Relaxed surfaces of Zn4Se3S (P-43m)

Miller indices refer to the conventional cell with roughly a = 5.7 Å. A slab's termination, or an adsorbate's site, needn't be the most stable one. Unless it was free, the lattice is the bulk crystal's, which may come from another functional.

A (210) slab with CO added as an adsorbate (1 C, 1 O, 8 S, 24 Se and 32 Zn atoms), relaxed in r2SCAN with the first 34 atoms held:
66
Lattice="11.1933 0 0 0 12.5145 0 0 0 23.9516" pbc="T T F"
Se 2.78 6.14 5.442
S 11.015 12.382 5.578
Zn 1.848 7.853 6.64
Zn 10.294 1.594 6.671
Se 8.49 10.01 6.699
Se 0.093 3.755 6.818
Se 5.803 3.906 6.756
Se 2.88 9.997 6.79
Zn 1.166 11.637 7.147
Zn 4.055 2.563 7.199
Zn 4.109 5.671 7.276
Zn 6.831 8.621 7.356
Zn 10.195 5.451 7.991
Zn 7.409 11.69 8.012
Se 2.613 1.157 8.245
Se 8.369 1.323 8.218
S 0.014 7.512 8.187
S 5.367 7.448 8.415
Zn 9.834 9.353 8.735
Zn 6.851 3.172 8.836
Zn 3.986 9.418 8.817
Zn 1.236 3.148 8.881
Se 2.792 4.996 9.406
Se 11.162 11.298 9.368
Se 8.342 5.039 9.476
Se 5.547 11.264 9.479
Zn 1.351 6.882 10.029
Zn 4.159 0.724 10.094
Zn 9.766 0.663 10.146
Zn 6.859 6.894 10.178
Se 8.34 8.772 10.636
S 5.541 2.518 10.687
S 11.138 2.488 10.765
Se 2.743 8.748 10.816
Zn 9.763 4.287 11.341
Zn 4.174 4.363 11.315
Zn 1.283 10.609 11.278
Zn 6.927 10.611 11.417
Se 8.349 0.012 12.027
Se 11.149 6.233 11.951
Se 2.76 12.486 11.981
Se 5.523 6.277 12.103
Zn 1.292 1.867 12.607
Zn 6.819 1.871 12.568
Zn 9.642 8.097 12.592
Zn 4.108 8.192 12.803
S 10.999 10.034 12.982
Se 8.206 3.845 13.18
Se 2.778 3.731 13.261
S 5.616 9.999 13.298
Zn 1.786 5.892 13.484
Zn 4.6 12.07 13.471
Zn 9.776 11.811 13.968
Zn 9.67 2.461 14.215
Zn 6.75 5.843 14.269
Se 5.715 1.235 14.648
Se 8.517 7.449 14.61
Se 0.198 1.087 14.654
Zn 0.75 9.004 14.726
Zn 7.47 9.579 14.723
Zn 4.703 3.405 14.798
Se 2.684 7.651 14.787
S 5.487 5.096 15.901
Se 8.737 11.086 15.959
C 10.824 9.417 16.446
O 10.817 9.185 17.563

A (210) slab (8 S, 24 Se and 32 Zn atoms), relaxed in r2SCAN with the first 34 atoms held:
64
Lattice="11.1933 0 0 0 12.5145 0 0 0 23.9516" pbc="T T F"
Se 2.78 6.14 5.442
S 11.015 12.382 5.578
Zn 1.848 7.853 6.64
Zn 10.294 1.594 6.671
Se 8.49 10.01 6.699
Se 0.093 3.755 6.818
Se 5.803 3.906 6.756
Se 2.88 9.997 6.79
Zn 1.166 11.637 7.147
Zn 4.055 2.563 7.199
Zn 4.109 5.671 7.276
Zn 6.831 8.621 7.356
Zn 10.195 5.451 7.991
Zn 7.409 11.69 8.012
Se 2.613 1.157 8.245
Se 8.369 1.323 8.218
S 0.014 7.512 8.187
S 5.367 7.448 8.415
Zn 9.834 9.353 8.735
Zn 6.851 3.172 8.836
Zn 3.986 9.418 8.817
Zn 1.236 3.148 8.881
Se 2.792 4.996 9.406
Se 11.162 11.298 9.368
Se 8.342 5.039 9.476
Se 5.547 11.264 9.479
Zn 1.351 6.882 10.029
Zn 4.159 0.724 10.094
Zn 9.766 0.663 10.146
Zn 6.859 6.894 10.178
Se 8.34 8.772 10.636
S 5.541 2.518 10.687
S 11.138 2.488 10.765
Se 2.743 8.748 10.816
Zn 4.17 4.343 11.307
Zn 1.264 10.626 11.274
Zn 9.755 4.279 11.355
Zn 6.942 10.634 11.425
Se 8.385 0.011 12.042
Se 11.146 6.251 11.971
Se 2.751 12.482 11.977
Se 5.567 6.223 12.088
Zn 1.252 1.833 12.619
Zn 6.835 1.86 12.567
Zn 9.586 8.096 12.63
Zn 4.239 8.169 12.717
S 10.958 10.071 13.036
Se 2.776 3.68 13.239
Se 8.206 3.851 13.199
S 5.611 10.007 13.269
Zn 1.81 5.822 13.445
Zn 4.606 12.075 13.461
Zn 1.225 8.895 14.097
Zn 9.693 11.855 14.167
Zn 9.653 2.464 14.264
Zn 6.767 5.882 14.308
Se 5.701 1.252 14.637
Se 0.194 1.103 14.696
Se 8.493 7.509 14.661
Zn 4.707 3.409 14.788
Se 2.886 7.511 14.756
Zn 7.453 9.647 14.812
S 5.417 5.145 15.875
Se 8.373 11.368 16.005

A (110) slab (3 S, 9 Se and 12 Zn atoms), relaxed in r2SCAN+rVV10 with the first 8 atoms held:
24
Lattice="5.5724 0 0 0 7.8806 0 0 0 23.8428" pbc="T T F"
Zn 1.356 3.94 10.91
Zn 1.356 0 11.015
Se 2.786 1.97 10.962
Se 2.786 5.91 10.962
S 0 0 12.933
Zn 4.216 1.918 12.933
Se 0 3.94 12.933
Zn 4.216 5.963 12.933
Se 2.873 2.012 6.838
Se 2.873 5.869 6.838
Zn 1.812 0 7.498
Zn 1.678 3.94 7.538
Zn 4.158 2.027 8.899
Zn 4.158 5.854 8.899
Se 5.538 0 9.011
S 5.531 3.94 9.029
Zn 1.284 0 14.935
Se 2.76 1.953 14.897
Se 2.76 5.928 14.897
Zn 1.349 3.94 14.999
Zn 4.586 2.002 16.436
Zn 4.586 5.879 16.436
S 0.069 3.94 16.922
Se 0.121 0 17.072

A (100) slab (3 S, 9 Se and 12 Zn atoms), relaxed in r2SCAN+rVV10 with the first 12 atoms held:
24
Lattice="5.5724 0 0 0 5.5724 0 0 0 30.6573" pbc="T T F"
Zn 4.216 1.356 12.542
Zn 1.356 4.216 12.542
S 0 0 13.899
Se 2.786 2.786 13.899
Zn 1.356 1.356 15.255
Zn 4.216 4.216 15.255
Se 2.786 0 16.685
Se 0 2.786 16.685
Zn 4.216 1.356 18.115
Zn 1.356 4.216 18.115
S 0 0 19.471
Se 2.786 2.786 19.471
Zn 1.362 4.211 8.108
Se 2.945 2.627 8.164
S 5.437 0.136 8.347
Zn 1.38 1.394 9.661
Zn 4.179 4.192 9.661
Se 0.001 2.796 11.113
Se 2.776 5.571 11.113
Zn 1.35 1.348 20.849
Zn 4.225 4.223 20.849
Se 0.188 2.966 22.332
Se 2.606 5.384 22.332
Zn 4.134 1.439 22.49
